Relaxed structures from a DFT study of these cases:
- a single Ir adatom on monolayer MoS2
- a 2-atom Ir cluster on monolayer MoS2
- a 3-atom Ir cluster on monolayer MoS2
- a 4-atom Ir cluster on monolayer MoS2
- a 5-atom Ir cluster on monolayer MoS2
- a 6-atom Ir cluster on monolayer MoS2

They can include metastable forms and reference structures, such as a clean host or a free molecule. Learned potentials proposed many of the starting structures, and made any amorphous part.

A slab (Ir6Mo16S32, net moment 2 μB), relaxed in r2SCAN+rVV10:
54
Lattice="12.6896 0 0 6.3448 10.9895 0 0 0 21.6" pbc="T T F"
S 1.586 0.945 1.938
S 6.32 9.143 1.938
S 9.542 9.143 1.938
S 4.806 0.943 2.024
S 11.056 0.944 2.023
S 3.209 3.671 1.989
S 12.652 3.67 1.989
S 4.771 6.375 1.989
S 7.931 6.355 2.023
S 11.09 6.375 1.989
S 14.276 6.411 1.986
S 12.714 9.186 1.989
S 15.838 9.186 1.989
S 7.931 0.934 2.063
S 6.361 3.654 2.063
S 9.502 3.654 2.064
Mo 3.183 0.006 3.482
Mo 12.678 0.007 3.482
Mo 14.276 2.793 3.504
Mo 3.173 5.495 3.547
Mo 12.69 5.495 3.546
Mo 7.931 8.229 3.482
Mo 11.143 8.219 3.504
Mo 14.276 8.242 3.547
Mo 17.409 8.219 3.504
Mo 7.931 2.747 3.639
Mo 4.756 2.755 3.6
Mo 11.106 2.755 3.601
Mo 6.337 5.493 3.6
Mo 9.525 5.494 3.601
Mo 12.695 10.983 3.6
Mo 15.857 10.983 3.6
S 1.586 0.944 4.976
S 6.32 9.144 4.976
S 9.542 9.143 4.976
S 3.147 3.681 5.113
S 12.716 3.682 5.113
S 4.73 6.424 5.113
S 11.133 6.424 5.113
S 14.275 6.41 5.102
S 12.692 9.127 5.113
S 15.86 9.127 5.113
S 4.719 0.893 5.197
S 7.931 0.899 5.177
S 11.143 0.892 5.197
S 6.33 3.671 5.177
S 9.531 3.671 5.177
S 7.93 6.457 5.198
Ir 1.587 0.636 7.091
Ir 6.588 9.298 7.091
Ir 9.275 9.298 7.091
Ir 4.019 0.489 7.234
Ir 11.844 0.489 7.235
Ir 7.932 7.265 7.235

A slab (Ir6Mo16S32, net moment 4 μB), relaxed in r2SCAN+rVV10:
54
Lattice="12.6896 0 0 6.3448 10.9895 0 0 0 21.6" pbc="T T F"
S 4.739 6.422 1.947
S 14.303 6.429 1.947
S 1.603 0.889 2.031
S 4.756 0.892 2.048
S 11.092 0.931 2.032
S 3.182 3.63 1.997
S 6.351 3.612 2.004
S 12.694 3.609 1.981
S 9.509 3.652 2.042
S 7.912 6.409 1.963
S 11.116 6.417 1.971
S 6.315 9.195 1.967
S 9.531 9.184 2.012
S 12.703 9.19 2.003
S 15.853 9.193 1.999
S 7.929 0.936 2.054
Mo 3.175 5.494 3.516
Mo 6.298 5.478 3.497
Mo 9.515 5.512 3.528
Mo 12.74 5.47 3.478
Mo 11.125 8.247 3.543
Mo 14.28 8.244 3.542
Mo 17.439 8.246 3.529
Mo 7.902 8.265 3.494
Mo 6.35 -0.001 3.6
Mo 9.517 0.011 3.591
Mo 12.681 0.003 3.571
Mo 1.593 2.729 3.561
Mo 4.76 2.734 3.577
Mo 7.927 2.766 3.618
Mo 11.111 2.758 3.588
Mo 9.516 10.971 3.619
S 7.822 6.442 5.022
S 11.21 6.377 5.029
S 1.574 0.911 5.144
S 11.108 0.925 5.144
S 3.17 3.676 5.105
S 6.32 3.698 5.127
S 12.719 3.684 5.102
S 4.746 6.407 5.074
S 14.286 6.395 5.071
S 6.336 9.144 5.09
S 12.699 9.136 5.122
S 15.866 9.142 5.111
S 4.759 0.913 5.159
S 7.935 0.921 5.161
S 9.532 3.757 5.182
S 9.501 9.06 5.163
Ir 7.879 6.439 7.202
Ir 11.17 6.392 7.231
Ir 9.492 4.61 7.32
Ir 9.552 8.245 7.277
Ir 8.697 5.607 9.392
Ir 10.336 7.274 9.384

A slab (Ir6Mo16S32, net moment 2 μB), relaxed in PBEsol:
54
Lattice="12.5632 0 0 6.2816 10.8801 0 0 0 21.3849" pbc="T T F"
S 1.57 0.93 1.909
S 3.18 3.631 1.948
S 12.524 3.63 1.948
S 4.728 6.311 1.948
S 10.976 6.311 1.948
S 14.134 6.347 1.943
S 6.261 9.055 1.909
S 9.443 9.055 1.909
S 12.586 9.099 1.948
S 15.681 9.099 1.948
S 4.758 0.933 1.982
S 7.852 0.924 2.022
S 10.946 0.933 1.982
S 6.297 3.618 2.022
S 9.407 3.618 2.022
S 7.852 6.293 1.982
Mo 3.155 0.008 3.457
Mo 12.549 0.008 3.457
Mo 14.134 2.765 3.469
Mo 3.141 5.44 3.507
Mo 12.563 5.44 3.506
Mo 7.852 8.143 3.457
Mo 11.032 8.137 3.469
Mo 17.235 8.137 3.469
Mo 14.134 8.16 3.507
Mo 4.708 2.724 3.564
Mo 7.852 2.72 3.598
Mo 10.996 2.724 3.564
Mo 6.277 5.44 3.564
Mo 9.428 5.44 3.564
Mo 12.565 10.875 3.564
Mo 15.702 10.876 3.564
S 1.57 0.942 4.951
S 6.251 9.049 4.951
S 9.453 9.049 4.951
S 7.852 0.891 5.14
S 3.114 3.647 5.078
S 6.268 3.635 5.139
S 9.436 3.635 5.14
S 12.59 3.647 5.078
S 14.133 6.347 5.065
S 4.681 6.36 5.078
S 11.024 6.36 5.078
S 12.567 9.033 5.078
S 15.7 9.033 5.078
S 4.678 0.888 5.169
S 11.025 0.888 5.169
S 7.852 6.385 5.169
Ir 1.57 0.643 7.066
Ir 6.51 9.199 7.066
Ir 9.194 9.199 7.066
Ir 3.991 0.491 7.212
Ir 11.713 0.491 7.211
Ir 7.852 7.178 7.212

A slab (Ir6Mo16S32, net moment 2 μB), relaxed in rev-vdW-DF2:
54
Lattice="12.6803 0 0 6.3402 10.9815 0 0 0 21.5842" pbc="T T F"
S 1.585 0.94 1.931
S 6.319 9.139 1.931
S 9.531 9.139 1.931
S 4.8 0.941 2.006
S 7.925 0.932 2.045
S 11.05 0.941 2.006
S 3.207 3.666 1.972
S 6.355 3.652 2.045
S 9.496 3.652 2.045
S 12.644 3.666 1.972
S 4.769 6.372 1.972
S 7.925 6.354 2.006
S 11.081 6.372 1.972
S 14.265 6.406 1.967
S 12.703 9.181 1.972
S 15.828 9.18 1.972
Mo 3.184 0.008 3.489
Mo 12.666 0.008 3.489
Mo 14.265 2.792 3.502
Mo 3.169 5.491 3.54
Mo 12.681 5.491 3.54
Mo 7.925 8.22 3.489
Mo 11.136 8.213 3.502
Mo 14.265 8.235 3.54
Mo 17.395 8.213 3.502
Mo 7.925 2.745 3.631
Mo 4.752 2.751 3.595
Mo 11.098 2.751 3.595
Mo 6.334 5.491 3.595
Mo 9.517 5.49 3.595
Mo 12.684 10.976 3.595
Mo 15.847 10.976 3.595
S 1.585 0.949 4.992
S 6.311 9.134 4.992
S 9.539 9.134 4.992
S 3.144 3.681 5.121
S 12.706 3.681 5.121
S 4.724 6.418 5.121
S 11.126 6.418 5.121
S 14.265 6.406 5.108
S 12.685 9.119 5.121
S 15.845 9.119 5.121
S 4.723 0.896 5.212
S 7.925 0.899 5.183
S 11.128 0.896 5.212
S 6.326 3.668 5.183
S 9.524 3.668 5.183
S 7.925 6.443 5.212
Ir 1.585 0.648 7.128
Ir 6.572 9.285 7.128
Ir 9.279 9.285 7.128
Ir 4.026 0.494 7.279
Ir 11.824 0.494 7.28
Ir 7.925 7.248 7.28

A slab (Ir6Mo16S32, net moment 4 μB), relaxed in PBEsol:
54
Lattice="12.5632 0 0 6.2816 10.8801 0 0 0 21.3849" pbc="T T F"
S 12.563 3.571 1.945
S 7.836 6.344 1.927
S 4.691 6.359 1.904
S 11.003 6.357 1.936
S 14.16 6.366 1.906
S 6.255 9.104 1.928
S 1.589 0.879 1.994
S 4.704 0.879 2.009
S 7.851 0.926 2.014
S 10.982 0.925 1.996
S 3.148 3.592 1.957
S 6.289 3.572 1.961
S 9.414 3.616 2.005
S 9.438 9.094 1.974
S 12.576 9.098 1.962
S 15.696 9.103 1.96
Mo 12.614 5.416 3.443
Mo 12.555 0.003 3.536
Mo 1.575 2.704 3.527
Mo 4.713 2.707 3.538
Mo 3.144 5.44 3.477
Mo 6.234 5.42 3.457
Mo 9.422 5.457 3.498
Mo 7.827 8.182 3.46
Mo 11.016 8.167 3.51
Mo 14.138 8.161 3.505
Mo 17.268 8.162 3.491
Mo 9.423 0.01 3.555
Mo 7.847 2.739 3.582
Mo 10.998 2.735 3.558
Mo 9.42 10.861 3.588
Mo 12.569 10.879 3.562
S 4.702 6.341 5.04
S 11.108 6.316 5.003
S 14.144 6.331 5.039
S 7.738 6.374 4.985
S 1.555 0.906 5.112
S 4.714 0.909 5.125
S 7.855 0.911 5.126
S 10.998 0.913 5.112
S 3.139 3.643 5.07
S 6.255 3.664 5.092
S 12.591 3.653 5.074
S 6.274 9.048 5.057
S 9.41 8.969 5.134
S 12.575 9.043 5.09
S 15.709 9.047 5.076
S 9.428 3.717 5.161
Ir 11.042 6.319 7.195
Ir 7.746 6.376 7.181
Ir 9.435 8.132 7.246
Ir 9.355 4.566 7.271
Ir 8.548 5.537 9.349
Ir 10.221 7.188 9.345

A slab (Ir6Mo16S32, net moment 4 μB), relaxed in rev-vdW-DF2:
54
Lattice="12.6803 0 0 6.3402 10.9815 0 0 0 21.5842" pbc="T T F"
S 4.736 6.417 1.93
S 14.291 6.424 1.931
S 1.602 0.888 2.017
S 4.749 0.889 2.031
S 7.924 0.934 2.037
S 11.085 0.932 2.018
S 3.177 3.627 1.98
S 6.346 3.609 1.984
S 12.683 3.608 1.968
S 9.502 3.651 2.027
S 7.907 6.404 1.95
S 11.107 6.415 1.96
S 6.313 9.188 1.952
S 9.525 9.176 1.997
S 12.693 9.181 1.986
S 15.843 9.186 1.984
Mo 3.173 5.49 3.511
Mo 6.292 5.47 3.492
Mo 9.51 5.508 3.529
Mo 12.733 5.466 3.478
Mo 11.119 8.243 3.544
Mo 14.27 8.237 3.539
Mo 17.429 8.239 3.526
Mo 7.898 8.259 3.493
Mo 9.51 0.011 3.588
Mo 12.672 0.003 3.568
Mo 1.59 2.728 3.559
Mo 4.756 2.732 3.57
Mo 7.919 2.764 3.612
Mo 11.102 2.76 3.588
Mo 9.508 10.963 3.618
Mo 12.686 10.98 3.594
S 7.815 6.433 5.027
S 11.208 6.375 5.044
S 3.169 3.674 5.113
S 6.313 3.693 5.134
S 12.709 3.683 5.116
S 4.743 6.401 5.084
S 14.278 6.391 5.083
S 6.332 9.136 5.1
S 12.692 9.13 5.132
S 15.855 9.134 5.12
S 1.572 0.913 5.154
S 4.757 0.915 5.167
S 7.928 0.921 5.168
S 11.1 0.924 5.154
S 9.517 3.751 5.2
S 9.497 9.055 5.175
Ir 7.824 6.434 7.247
Ir 9.446 4.609 7.341
Ir 11.146 6.379 7.261
Ir 9.525 8.208 7.316
Ir 8.633 5.59 9.431
Ir 10.319 7.253 9.428
